Relaxed structures from a DFT study of Ni on Si's site at the C core of the basal 30° Shockley partial in SiC (P63mc)

They can include metastable forms and reference structures, such as a clean host or a free molecule. Learned potentials proposed many of the starting structures, and made any amorphous part.

The defect in the dipole's cell (C448NiSi447, charge -2, net moment 2 μB), relaxed in r2SCAN:
896
Lattice="19.1785 -20.1684 -0.681 18.2296 20.1684 0.7312 0 0 12.3107" pbc="T T T"
Si 20.815 -2.199 0.129
C 15.399 -0.327 0.077
C 17.269 -17.957 0.195
Si 20.844 -17.336 0.201
C 20.896 -5.353 0.239
Si 19.103 -4.728 0.224
C 19.052 -2.833 0.152
C 24.432 -2.8 0.183
Si 15.483 -2.214 0.181
Si 26.208 -2.138 0.196
C 15.552 -15.435 0.286
C 20.888 -15.442 0.254
Si 19.117 -14.811 0.262
C 19.14 -12.913 0.292
C 24.499 -12.922 0.32
Si 15.585 -12.288 0.324
Si 20.927 -12.292 0.294
C 15.592 -10.404 0.323
C 20.932 -10.398 0.303
Si 17.368 -9.771 0.301
Si 22.715 -9.764 0.326
C 12.032 -7.894 0.349
C 17.361 -7.879 0.281
C 22.705 -7.86 0.318
Si 15.579 -7.257 0.293
Si 20.917 -7.244 0.283
C 15.56 -5.374 0.264
Si 13.775 -4.748 0.3
Si 24.472 -4.697 0.277
C 13.738 -2.858 0.26
Si 10.231 -2.263 0.294
C 13.805 -12.905 0.362
C 10.257 -10.393 0.423
C 26.287 -10.401 0.388
Si 12.036 -9.772 0.372
Si 10.25 -7.279 0.41
Si 26.285 -7.213 0.394
C 10.247 -5.416 0.409
C 26.28 -5.299 0.359
Si 28.071 -9.77 0.455
C 28.066 -7.854 0.48
Si 8.478 -4.767 0.492
Si 29.895 -4.699 0.545
C 8.479 -2.903 0.534
C 31.673 -5.35 0.598
C 29.939 -2.801 0.604
C 3.219 -2.845 0.669
Si 5.008 -2.217 0.654
Si 31.754 -2.192 0.691
Ni 8.772 0.184 0.677
C 5.075 -0.329 0.761
C 31.879 -0.297 0.838
Si 3.339 0.309 0.784
Si 35.423 0.321 0.841
Si 30.143 0.344 0.911
C 3.427 2.202 0.883
C 30.202 2.242 1.025
Si 7.097 2.758 0.974
Si 33.741 2.845 0.963
C 7.084 4.692 1.012
Si 5.312 5.334 0.974
Si 7.113 7.856 1.047
C 8.865 2.212 1.078
Si 28.48 2.971 1.141
Si 10.69 5.291 1.131
Si 32.018 5.374 1.069
C 10.691 7.217 1.131
C 28.49 4.826 1.162
Si 26.71 5.42 1.239
C 26.708 7.296 1.23
Si 12.47 7.851 1.21
Si 28.488 7.905 1.17
C 12.465 9.756 1.219
Si 24.927 10.401 1.225
C 24.928 12.277 1.219
C 24.999 2.252 1.314
C 12.497 4.686 1.264
C 23.183 4.752 1.321
Si 16.074 5.349 1.328
Si 21.403 5.372 1.341
C 16.053 7.247 1.285
C 21.384 7.264 1.309
Si 17.827 7.876 1.305
Si 23.154 7.897 1.283
C 17.819 9.765 1.293
C 23.149 9.774 1.264
Si 14.248 10.389 1.264
Si 19.597 10.4 1.292
C 14.254 12.292 1.284
C 19.604 12.292 1.3
Si 12.473 12.922 1.25
Si 17.829 12.916 1.309
Si 23.16 12.911 1.269
C 17.853 14.805 1.341
C 23.173 14.786 1.301
Si 16.083 15.439 1.341
Si 21.415 15.434 1.338
Si 25.073 0.352 1.436
C 14.342 2.193 1.42
C 19.708 2.216 1.426
Si 12.513 2.78 1.353
Si 17.916 2.837 1.424
Si 23.223 2.864 1.37
C 17.866 4.727 1.358
C 16.131 17.334 1.402
Si 17.925 17.965 1.42
C 23.343 -0.298 1.524
Si 19.805 0.32 1.531
C 18 19.859 1.5
C 18.061 -0.321 1.569
Si 14.435 0.3 1.585
C 19.93 -17.958 1.726
Si 18.17 -17.329 1.742
C 16.392 -2.845 1.721
C 21.73 -2.823 1.691
Si 18.146 -2.209 1.678
Si 23.5 -2.182 1.687
C 12.65 -0.345 1.674
C 18.215 -15.439 1.796
Si 16.448 -14.806 1.824
Si 21.796 -14.816 1.803
C 21.817 -12.914 1.832
Si 18.252 -12.29 1.835
C 18.259 -10.401 1.839
Si 20.039 -9.768 1.839
C 14.693 -7.88 1.841
C 20.03 -7.871 1.823
Si 18.246 -7.251 1.813
C 18.224 -5.364 1.775
C 23.581 -5.334 1.819
Si 16.437 -4.736 1.784
Si 21.781 -4.718 1.773
C 27.207 -2.721 1.816
Si 12.812 -2.222 1.787
C 16.47 -12.913 1.854
Si 12.924 -12.274 1.911
Si 23.608 -12.295 1.855
C 12.927 -10.399 1.902
C 23.609 -10.394 1.872
Si 14.701 -9.769 1.863
Si 25.394 -9.762 1.917
C 25.387 -7.846 1.922
Si 12.909 -7.259 1.875
Si 23.597 -7.231 1.862
C 12.89 -5.376 1.855
Si 11.105 -4.739 1.924
Si 27.191 -4.655 1.904
C 11.056 -2.817 1.923
Si 9.364 -9.772 1.97
C 9.361 -7.901 1.955
Si 7.589 -7.269 2.017
Si 28.965 -7.225 2.036
C 7.596 -5.402 2.04
C 28.975 -5.317 2.052
Si 5.84 -4.74 2.104
Si 7.659 -2.203 2.123
Si 29.052 -2.16 2.144
Si 32.582 -4.722 2.161
C 5.87 -2.86 2.168
C 32.632 -2.825 2.229
Si 2.352 -2.206 2.219
Si 34.433 -2.201 2.269
C 7.726 -0.365 2.32
C 2.416 -0.312 2.3
Si 0.671 0.319 2.321
Si 6.027 0.287 2.308
Si 27.635 0.549 2.346
C 34.519 -0.306 2.368
Si 32.763 0.329 2.404
Si 4.352 2.819 2.441
C 29.273 -0.293 2.455
C 6.114 2.183 2.469
C 32.844 2.219 2.497
C 4.391 4.718 2.497
Si 9.76 2.747 2.629
Si 31.093 2.861 2.566
C 31.125 4.749 2.614
Si 8.002 5.308 2.568
C 8.007 7.229 2.593
C 27.62 2.368 2.704
C 9.799 4.677 2.657
Si 29.37 5.418 2.693
C 29.377 7.294 2.701
Si 9.793 7.847 2.66
C 9.787 9.759 2.684
Si 11.569 10.392 2.749
Si 25.852 2.917 2.824
C 25.828 4.79 2.796
Si 13.389 5.327 2.802
Si 24.054 5.397 2.843
C 13.376 7.234 2.765
C 24.043 7.28 2.819
Si 15.152 7.865 2.813
Si 20.493 7.885 2.845
Si 25.818 7.904 2.775
C 15.145 9.76 2.809
C 20.486 9.77 2.829
C 25.815 9.775 2.756
Si 16.925 10.395 2.83
Si 22.262 10.404 2.808
C 11.57 12.302 2.774
C 16.932 12.292 2.843
C 22.267 12.288 2.81
Si 15.154 12.916 2.832
Si 20.497 12.917 2.839
C 11.606 2.148 2.902
C 22.357 2.229 2.928
Si 15.235 2.822 2.946
C 15.192 4.715 2.868
C 20.528 4.736 2.892
Si 18.744 5.36 2.889
C 18.722 7.255 2.85
C 15.178 14.808 2.864
C 20.516 14.801 2.871
Si 18.752 15.438 2.89
C 18.794 17.33 2.949
C 26.054 -0.248 2.989
Si 22.445 0.335 3.044
C 17.04 2.207 2.972
Si 20.576 2.847 2.95
C 15.4 -0.333 3.118
C 20.701 -0.312 3.089
Si 17.143 0.311 3.08
C 19.05 -2.834 3.232
Si 15.483 -2.219 3.245
Si 20.812 -2.199 3.209
C 17.268 -17.956 3.272
Si 20.838 -17.333 3.278
C 20.885 -15.439 3.332
Si 19.115 -14.809 3.34
C 15.561 -5.375 3.338
C 20.895 -5.353 3.318
Si 19.102 -4.728 3.303
C 13.738 -2.864 3.315
C 24.448 -2.787 3.26
Si 26.236 -2.118 3.28
Si 11.763 0.263 3.274
C 15.552 -15.434 3.363
C 13.806 -12.904 3.439
C 19.139 -12.912 3.369
C 24.499 -12.921 3.397
Si 15.585 -12.287 3.399
Si 20.927 -12.291 3.371
C 15.592 -10.404 3.397
C 20.931 -10.397 3.381
Si 12.036 -9.772 3.447
Si 17.368 -9.771 3.377
Si 22.714 -9.764 3.404
C 12.032 -7.893 3.426
C 17.361 -7.879 3.357
C 22.705 -7.862 3.396
Si 15.58 -7.258 3.37
Si 20.917 -7.245 3.361
C 26.282 -5.299 3.435
Si 13.776 -4.751 3.371
Si 24.478 -4.69 3.355
C 10.256 -10.391 3.501
C 26.287 -10.4 3.467
Si 28.071 -9.769 3.532
Si 10.251 -7.279 3.476
Si 26.285 -7.213 3.471
C 10.247 -5.414 3.477
C 28.067 -7.853 3.557
Si 8.475 -4.779 3.575
Si 29.894 -4.7 3.627
C 8.472 -2.917 3.642
Si 10.217 -2.299 3.576
C 31.672 -5.35 3.677
C 3.216 -2.844 3.743
C 29.935 -2.803 3.694
Si 5 -2.209 3.721
Si 31.749 -2.188 3.776
C 5.049 -0.32 3.821
Si 8.56 0.261 3.844
C 31.859 -0.293 3.934
Si 3.32 0.314 3.852
Si 35.424 0.321 3.919
Si 30.102 0.352 4.006
C 3.421 2.207 3.959
Si 7.037 2.799 4.036
Si 33.741 2.846 4.04
Si 5.303 5.34 4.05
C 8.812 2.147 4.115
C 30.204 2.24 4.109
C 7.081 4.701 4.088
Si 32.019 5.375 4.146
Si 7.113 7.859 4.124
C 10.202 -0.497 4.163
Si 28.475 2.927 4.228
C 28.486 4.801 4.243
Si 10.698 5.306 4.209
C 10.694 7.224 4.213
Si 28.487 7.908 4.248
C 12.505 4.694 4.337
Si 26.712 5.415 4.317
C 26.71 7.293 4.307
Si 12.473 7.854 4.289
C 12.467 9.758 4.297
C 23.15 9.775 4.342
Si 14.249 10.39 4.341
Si 24.927 10.402 4.301
C 24.928 12.28 4.295
Si 12.473 12.923 4.328
Si 23.16 12.913 4.343
C 24.999 2.261 4.388
Si 12.53 2.795 4.422
Si 23.224 2.865 4.445
C 17.865 4.725 4.435
C 23.182 4.753 4.398
Si 16.073 5.347 4.406
Si 21.404 5.373 4.418
C 16.053 7.246 4.363
C 21.384 7.264 4.386
Si 17.827 7.876 4.382
Si 23.154 7.898 4.36
C 17.818 9.765 4.371
Si 19.597 10.4 4.37
C 14.254 12.293 4.361
C 19.603 12.292 4.378
Si 17.829 12.916 4.387
C 17.853 14.805 4.419
C 23.173 14.791 4.373
Si 16.083 15.439 4.418
Si 21.413 15.436 4.413
Si 25.113 0.369 4.496
C 14.36 2.194 4.493
C 19.706 2.215 4.504
Si 17.914 2.834 4.502
C 16.132 17.334 4.48
Si 17.925 17.965 4.498
C 18.043 -0.32 4.647
C 23.364 -0.289 4.584
Si 14.528 0.298 4.649
Si 19.795 0.32 4.609
C 18 19.86 4.579
C 12.84 -0.365 4.729
C 19.93 -17.958 4.805
Si 18.169 -17.33 4.821
Si 21.783 -4.717 4.849
C 16.383 -2.842 4.798
C 21.734 -2.82 4.766
Si 18.14 -2.208 4.756
Si 23.505 -2.174 4.759
C 18.214 -15.439 4.874
Si 16.447 -14.805 4.903
Si 21.792 -14.813 4.881
C 16.469 -12.912 4.932
C 21.816 -12.913 4.91
Si 18.252 -12.29 4.913
Si 23.608 -12.297 4.934
C 18.258 -10.401 4.916
Si 14.706 -9.775 4.941
Si 20.038 -9.768 4.917
C 14.705 -7.894 4.919
C 20.028 -7.871 4.901
Si 18.244 -7.252 4.891
Si 23.597 -7.231 4.938
C 12.926 -5.419 4.933
C 18.221 -5.364 4.853
C 23.582 -5.334 4.893
Si 16.433 -4.735 4.862
C 27.197 -2.731 4.897
Si 12.866 -2.256 4.863
Si 12.924 -12.274 4.988
C 12.928 -10.398 4.979
C 23.609 -10.395 4.951
Si 9.365 -9.769 5.048
Si 25.394 -9.761 4.996
C 9.364 -7.893 5.031
C 25.388 -7.846 5
Si 12.927 -7.282 4.953
Si 11.149 -4.831 5.002
Si 27.188 -4.659 4.983
C 11.165 -3.005 4.998
Si 7.587 -7.273 5.095
Si 28.965 -7.226 5.114
C 7.589 -5.406 5.119
C 28.973 -5.321 5.131
Si 5.831 -4.748 5.181
Si 32.584 -4.724 5.238
C 5.843 -2.867 5.245
Si 7.605 -2.237 5.196
Si 29.022 -2.148 5.224
C 32.636 -2.828 5.305
Si 2.356 -2.205 5.298
Si 34.435 -2.201 5.345
C 7.613 -0.352 5.334
C 2.423 -0.312 5.385
C 34.525 -0.306 5.443
Si 0.672 0.318 5.402
Si 5.926 0.3 5.384
C 29.161 -0.263 5.516
Si 32.775 0.33 5.473
C 6.098 2.191 5.543
Si 4.336 2.829 5.52
C 32.848 2.221 5.574
Si 31.097 2.863 5.64
C 4.387 4.723 5.574
Si 8.004 5.306 5.646
Si 9.791 2.736 5.696
C 9.8 4.658 5.716
C 31.126 4.751 5.691
C 8.009 7.225 5.67
Si 9.794 7.849 5.739
C 27.591 2.372 5.778
Si 29.372 5.421 5.762
C 13.376 7.232 5.844
C 29.377 7.295 5.775
C 9.787 9.76 5.763
C 25.816 9.777 5.832
Si 11.569 10.392 5.827
C 10.242 -0.516 5.902
Si 25.837 2.928 5.898
C 15.192 4.714 5.949
C 25.822 4.796 5.876
Si 13.391 5.325 5.883
Si 24.051 5.4 5.921
C 18.722 7.255 5.928
C 24.042 7.283 5.897
Si 15.153 7.865 5.891
Si 20.494 7.885 5.923
Si 25.818 7.905 5.851
C 15.145 9.76 5.886
C 20.487 9.77 5.907
Si 16.926 10.394 5.908
Si 22.263 10.404 5.886
C 11.57 12.302 5.852
C 16.932 12.291 5.921
C 22.268 12.291 5.887
Si 15.154 12.915 5.91
Si 20.497 12.918 5.917
C 15.179 14.807 5.942
C 20.517 14.802 5.949
C 25.948 -0.285 6.045
C 11.64 2.156 5.956
C 22.361 2.229 6.005
Si 15.234 2.822 6.027
Si 20.578 2.847 6.027
C 20.529 4.735 5.969
Si 18.745 5.36 5.966
Si 18.752 15.438 5.968
C 18.795 17.331 6.027
Si 22.457 0.335 6.111
Si 27.59 0.553 6.141
C 17.039 2.207 6.054
C 15.399 -0.33 6.227
C 20.709 -0.312 6.16
Si 11.867 0.263 6.187
Si 17.144 0.311 6.177
C 19.052 -2.834 6.306
C 24.432 -2.8 6.339
Si 15.488 -2.218 6.335
Si 20.815 -2.199 6.284
C 17.268 -17.956 6.351
Si 20.839 -17.334 6.358
C 15.551 -15.435 6.442
C 20.887 -15.441 6.41
Si 19.116 -14.81 6.418
C 19.14 -12.913 6.447
Si 20.927 -12.292 6.45
C 17.361 -7.879 6.437
Si 15.581 -7.259 6.449
Si 20.917 -7.245 6.438
C 15.562 -5.376 6.418
C 20.896 -5.353 6.395
Si 19.103 -4.728 6.379
Si 24.472 -4.697 6.433
C 13.745 -2.865 6.412
Si 26.208 -2.138 6.351
C 13.805 -12.905 6.517
C 24.502 -12.926 6.475
Si 15.585 -12.288 6.479
C 15.592 -10.404 6.477
C 20.932 -10.398 6.459
C 26.288 -10.402 6.544
Si 12.036 -9.773 6.526
Si 17.369 -9.772 6.456
Si 22.715 -9.764 6.482
C 12.033 -7.895 6.504
C 22.705 -7.861 6.474
Si 26.284 -7.213 6.55
C 26.28 -5.299 6.515
Si 13.779 -4.754 6.455
Si 10.249 -2.319 6.477
C 10.257 -10.393 6.577
Si 28.071 -9.769 6.611
C 28.066 -7.853 6.635
Si 10.251 -7.284 6.563
C 10.249 -5.419 6.562
Si 8.478 -4.781 6.644
Si 29.895 -4.699 6.7
C 8.487 -2.91 6.685
C 31.673 -5.35 6.754
C 3.218 -2.844 6.825
C 29.939 -2.801 6.76
Si 5.003 -2.216 6.811
Si 31.754 -2.192 6.847
Si 8.662 0.244 6.767
C 5.068 -0.326 6.922
Si 3.326 0.311 6.945
C 31.879 -0.297 6.994
Si 35.42 0.321 6.998
C 3.423 2.203 7.04
Si 30.142 0.344 7.066
Si 7.054 2.779 7.11
Si 33.74 2.845 7.119
Si 5.308 5.333 7.129
C 8.852 2.116 7.164
C 30.202 2.242 7.181
C 7.092 4.685 7.163
Si 32.018 5.374 7.224
Si 7.114 7.856 7.203
Si 28.48 2.971 7.297
C 28.49 4.826 7.317
Si 10.695 5.292 7.289
C 10.691 7.214 7.287
Si 28.488 7.905 7.325
C 12.5 4.686 7.417
Si 26.71 5.42 7.394
C 16.054 7.247 7.44
C 26.708 7.296 7.385
Si 12.472 7.851 7.366
Si 23.154 7.897 7.438
C 12.465 9.756 7.375
C 17.819 9.766 7.448
C 23.149 9.774 7.419
Si 14.248 10.389 7.419
Si 19.597 10.4 7.447
Si 24.926 10.4 7.379
C 14.253 12.292 7.439
C 24.928 12.277 7.373
Si 12.473 12.922 7.406
Si 23.16 12.912 7.422
C 24.999 2.251 7.469
Si 12.522 2.783 7.509
Si 23.223 2.864 7.525
C 17.868 4.727 7.512
C 23.183 4.752 7.476
Si 16.076 5.349 7.483
Si 21.403 5.372 7.497
C 21.384 7.264 7.464
Si 17.827 7.876 7.46
C 19.603 12.292 7.455
Si 17.829 12.916 7.465
C 17.852 14.805 7.496
C 23.174 14.791 7.454
Si 16.082 15.439 7.496
Si 21.413 15.435 7.493
Si 25.073 0.352 7.591
C 14.346 2.191 7.574
C 19.709 2.216 7.58
Si 17.918 2.837 7.579
C 16.13 17.334 7.558
Si 17.923 17.965 7.576
C 18.064 -0.321 7.721
C 23.343 -0.298 7.679
Si 14.456 0.297 7.741
Si 19.807 0.32 7.684
C 17.995 19.86 7.658
C 21.73 -2.822 7.846
Si 18.148 -2.209 7.833
Si 23.499 -2.182 7.842
C 12.682 -0.355 7.822
C 19.93 -17.959 7.883
Si 18.17 -17.33 7.899
C 18.225 -5.365 7.93
Si 16.438 -4.737 7.94
Si 21.78 -4.718 7.928
C 16.395 -2.846 7.876
Si 12.829 -2.236 7.944
C 18.215 -15.439 7.952
Si 16.448 -14.806 7.98
Si 21.798 -14.819 7.959
C 16.47 -12.913 8.009
C 21.819 -12.917 7.987
Si 18.253 -12.291 7.991
Si 23.61 -12.299 8.012
C 18.259 -10.402 7.994
C 23.61 -10.397 8.027
Si 14.702 -9.771 8.019
Si 20.039 -9.769 7.994
C 14.696 -7.883 7.997
C 20.03 -7.872 7.979
Si 12.913 -7.266 8.031
Si 18.246 -7.252 7.969
Si 23.597 -7.232 8.017
C 12.897 -5.385 8.011
C 23.581 -5.334 7.974
C 27.206 -2.721 7.971
Si 12.924 -12.275 8.067
C 12.928 -10.4 8.057
Si 9.364 -9.775 8.125
Si 25.394 -9.763 8.074
C 9.362 -7.904 8.108
C 25.387 -7.847 8.078
Si 11.114 -4.763 8.083
Si 27.191 -4.655 8.06
C 11.077 -2.853 8.076
Si 7.589 -7.275 8.171
Si 28.965 -7.225 8.192
C 7.597 -5.408 8.192
C 28.975 -5.317 8.208
Si 5.841 -4.746 8.26
Si 32.582 -4.722 8.317
C 5.877 -2.858 8.321
Si 7.672 -2.252 8.273
Si 29.052 -2.16 8.3
C 32.631 -2.825 8.385
Si 2.351 -2.206 8.376
Si 34.432 -2.201 8.424
C 7.832 -0.368 8.357
C 2.414 -0.313 8.459
C 34.518 -0.306 8.525
Si 0.669 0.318 8.478
Si 6.039 0.278 8.455
Si 27.635 0.549 8.502
C 29.273 -0.293 8.611
Si 32.762 0.329 8.56
C 6.13 2.171 8.618
Si 4.354 2.812 8.599
C 32.844 2.219 8.653
Si 31.093 2.861 8.722
C 4.397 4.712 8.652
Si 8.004 5.3 8.729
C 8.009 7.221 8.748
Si 9.78 2.715 8.799
C 9.795 4.644 8.793
C 31.125 4.749 8.769
Si 29.37 5.418 8.848
Si 9.794 7.846 8.816
C 9.787 9.757 8.839
C 27.62 2.368 8.86
C 13.377 7.232 8.919
C 29.376 7.294 8.856
Si 25.817 7.904 8.93
C 25.815 9.774 8.911
Si 11.569 10.391 8.904
C 11.569 12.302 8.93
C 11.618 2.135 9.047
Si 25.852 2.917 8.979
C 15.194 4.715 9.022
C 20.528 4.736 9.047
C 25.827 4.79 8.952
Si 13.392 5.326 8.959
Si 18.744 5.36 9.045
Si 24.054 5.397 8.999
C 18.722 7.255 9.006
C 24.043 7.28 8.975
Si 15.153 7.865 8.968
Si 20.493 7.885 9.001
C 15.145 9.76 8.964
C 20.486 9.77 8.984
Si 16.925 10.394 8.985
Si 22.263 10.404 8.963
C 16.932 12.291 8.999
C 22.267 12.289 8.964
Si 15.153 12.915 8.988
Si 20.497 12.917 8.994
C 15.178 14.808 9.019
C 20.516 14.801 9.026
Si 18.752 15.437 9.045
C 26.054 -0.248 9.144
C 17.043 2.207 9.127
C 22.358 2.229 9.084
Si 15.238 2.823 9.103
Si 20.576 2.847 9.106
C 18.793 17.33 9.104
C 20.701 -0.311 9.244
Si 17.153 0.311 9.235
Si 22.445 0.335 9.199
C 15.417 -0.333 9.271
C 17.269 -17.957 9.428
Si 20.845 -17.337 9.435
C 19.05 -2.833 9.388
C 24.448 -2.787 9.415
Si 15.488 -2.219 9.402
Si 20.812 -2.199 9.364
Si 26.235 -2.119 9.435
Si 11.808 0.245 9.416
C 15.552 -15.435 9.519
C 20.889 -15.443 9.487
Si 19.118 -14.811 9.495
C 19.141 -12.914 9.525
Si 20.928 -12.293 9.527
C 20.932 -10.399 9.537
Si 17.369 -9.772 9.533
C 17.362 -7.88 9.513
Si 15.581 -7.259 9.526
Si 20.917 -7.245 9.516
C 15.563 -5.377 9.493
C 20.895 -5.353 9.474
Si 13.779 -4.755 9.529
Si 19.102 -4.728 9.459
Si 24.478 -4.691 9.51
C 13.746 -2.868 9.472
C 13.806 -12.905 9.595
C 24.501 -12.926 9.553
Si 15.585 -12.288 9.555
C 15.592 -10.405 9.552
C 26.288 -10.403 9.622
Si 12.037 -9.775 9.603
Si 22.714 -9.765 9.559
C 12.035 -7.898 9.582
C 22.704 -7.862 9.551
Si 10.252 -7.289 9.632
Si 26.285 -7.213 9.626
C 10.25 -5.43 9.632
C 26.282 -5.299 9.59
C 10.256 -10.392 9.656
Si 28.071 -9.771 9.688
C 28.066 -7.854 9.712
Si 8.479 -4.793 9.73
Si 10.239 -2.33 9.715
C 31.672 -5.35 9.832
Si 29.894 -4.701 9.783
C 8.484 -2.938 9.786
C 29.935 -2.803 9.85
C 3.219 -2.845 9.895
Si 5.007 -2.216 9.883
Si 31.749 -2.188 9.931
C 5.08 -0.327 9.964
Si 8.614 0.237 10.036
Si 3.34 0.309 10.001
C 31.859 -0.293 10.09
Si 35.424 0.321 10.075
C 3.432 2.201 10.116
C 10.263 -0.53 10.232
Si 30.102 0.352 10.161
Si 7.053 2.782 10.204
Si 33.741 2.846 10.195
C 7.088 4.689 10.244
Si 5.309 5.333 10.21
C 8.823 2.126 10.265
C 30.204 2.24 10.265
Si 32.019 5.374 10.301
Si 7.115 7.854 10.282
Si 28.474 2.927 10.384
C 28.486 4.801 10.399
Si 10.695 5.289 10.368
C 10.693 7.215 10.361
Si 12.471 7.85 10.442
Si 28.487 7.907 10.403
C 24.999 2.261 10.544
C 12.506 4.689 10.487
Si 26.712 5.415 10.472
C 16.053 7.246 10.519
C 21.384 7.264 10.541
C 26.709 7.292 10.462
Si 17.826 7.875 10.538
Si 23.153 7.897 10.515
C 12.466 9.755 10.452
C 17.818 9.765 10.526
C 23.15 9.775 10.497
Si 14.248 10.389 10.497
Si 19.597 10.4 10.525
Si 24.927 10.401 10.457
C 14.253 12.292 10.517
C 19.604 12.292 10.533
C 24.929 12.278 10.451
Si 12.472 12.922 10.483
Si 17.829 12.916 10.543
Si 23.16 12.911 10.498
C 23.174 14.787 10.526
C 14.365 2.196 10.646
Si 12.53 2.79 10.584
Si 23.224 2.866 10.6
C 17.865 4.725 10.591
C 23.182 4.753 10.553
Si 16.073 5.347 10.562
Si 21.404 5.373 10.574
C 17.853 14.805 10.574
Si 16.083 15.438 10.574
Si 21.414 15.434 10.569
C 16.132 17.333 10.635
C 23.363 -0.289 10.74
Si 25.112 0.369 10.652
C 19.706 2.215 10.66
Si 17.914 2.835 10.658
Si 17.925 17.964 10.654
C 18 19.859 10.735
C 18.044 -0.319 10.805
Si 14.544 0.301 10.802
Si 19.796 0.32 10.766
C 21.734 -2.82 10.921
Si 18.14 -2.208 10.913
Si 23.504 -2.175 10.915
C 12.872 -0.359 10.874
C 19.934 -17.96 10.959
Si 18.172 -17.331 10.976
C 18.216 -15.44 11.029
Si 21.798 -14.818 11.037
Si 18.244 -7.252 11.047
C 18.221 -5.363 11.009
C 23.582 -5.334 11.048
Si 16.432 -4.735 11.019
Si 21.783 -4.717 11.005
C 16.383 -2.841 10.956
Si 12.86 -2.25 11.018
Si 16.448 -14.806 11.058
C 16.47 -12.913 11.087
C 21.818 -12.915 11.065
Si 12.924 -12.274 11.144
Si 18.253 -12.291 11.068
Si 23.609 -12.298 11.09
C 12.929 -10.399 11.136
C 18.259 -10.402 11.072
C 23.609 -10.395 11.105
Si 14.707 -9.776 11.097
Si 20.038 -9.769 11.072
C 14.706 -7.895 11.074
C 20.028 -7.872 11.057
Si 12.929 -7.284 11.109
Si 23.597 -7.231 11.093
C 12.929 -5.423 11.089
Si 27.188 -4.659 11.138
C 11.168 -3.023 11.146
C 27.197 -2.731 11.052
Si 9.365 -9.77 11.204
Si 25.395 -9.762 11.15
C 9.365 -7.895 11.189
C 25.388 -7.846 11.155
Si 11.15 -4.837 11.158
Si 7.589 -7.274 11.252
Si 28.965 -7.227 11.269
C 7.591 -5.41 11.275
C 28.973 -5.321 11.286
Si 5.83 -4.755 11.338
Si 7.606 -2.247 11.341
Si 32.584 -4.724 11.394
C 5.838 -2.885 11.399
Si 29.022 -2.149 11.379
C 7.62 -0.419 11.396
C 32.636 -2.828 11.46
Si 2.36 -2.207 11.453
Si 34.435 -2.201 11.501
C 2.435 -0.314 11.533
C 34.526 -0.306 11.599
Si 0.68 0.316 11.554
Si 5.989 0.286 11.553
Si 32.775 0.33 11.628
C 29.161 -0.263 11.672
C 6.12 2.18 11.705
C 32.848 2.22 11.73
Si 4.358 2.818 11.68
C 4.392 4.717 11.73
Si 31.097 2.863 11.796
C 31.126 4.751 11.846
Si 8.01 5.296 11.811
C 8.009 7.222 11.826
C 10.295 -0.532 11.887
C 27.591 2.371 11.933
Si 9.778 2.686 11.901
C 9.804 4.651 11.867
Si 29.372 5.421 11.917
C 29.377 7.295 11.931
Si 9.793 7.844 11.892
C 9.787 9.757 11.917
C 25.822 4.796 12.031
Si 13.387 5.322 12.04
C 13.374 7.23 11.998
Si 15.151 7.863 12.046
Si 25.818 7.905 12.007
C 15.144 9.759 12.041
C 25.816 9.776 11.988
Si 11.569 10.391 11.982
Si 22.263 10.404 12.041
C 11.569 12.301 12.008
C 22.269 12.29 12.042
C 11.649 2.155 12.111
Si 25.837 2.928 12.054
C 15.19 4.715 12.105
C 20.529 4.735 12.125
Si 18.744 5.36 12.122
Si 24.051 5.4 12.076
C 18.722 7.255 12.083
C 24.042 7.283 12.052
Si 20.493 7.885 12.079
C 20.487 9.77 12.062
Si 16.925 10.394 12.063
C 16.932 12.291 12.076
Si 15.154 12.915 12.065
Si 20.498 12.917 12.072
C 15.179 14.807 12.097
C 20.519 14.802 12.104
Si 18.754 15.438 12.123
C 25.948 -0.285 12.201
C 17.038 2.207 12.21
C 22.361 2.229 12.161
Si 15.232 2.822 12.184
Si 20.578 2.847 12.183
C 18.797 17.331 12.182
C 20.709 -0.311 12.317
Si 11.849 0.26 12.318
Si 17.143 0.312 12.336
Si 22.457 0.335 12.267
Si 27.59 0.553 12.297
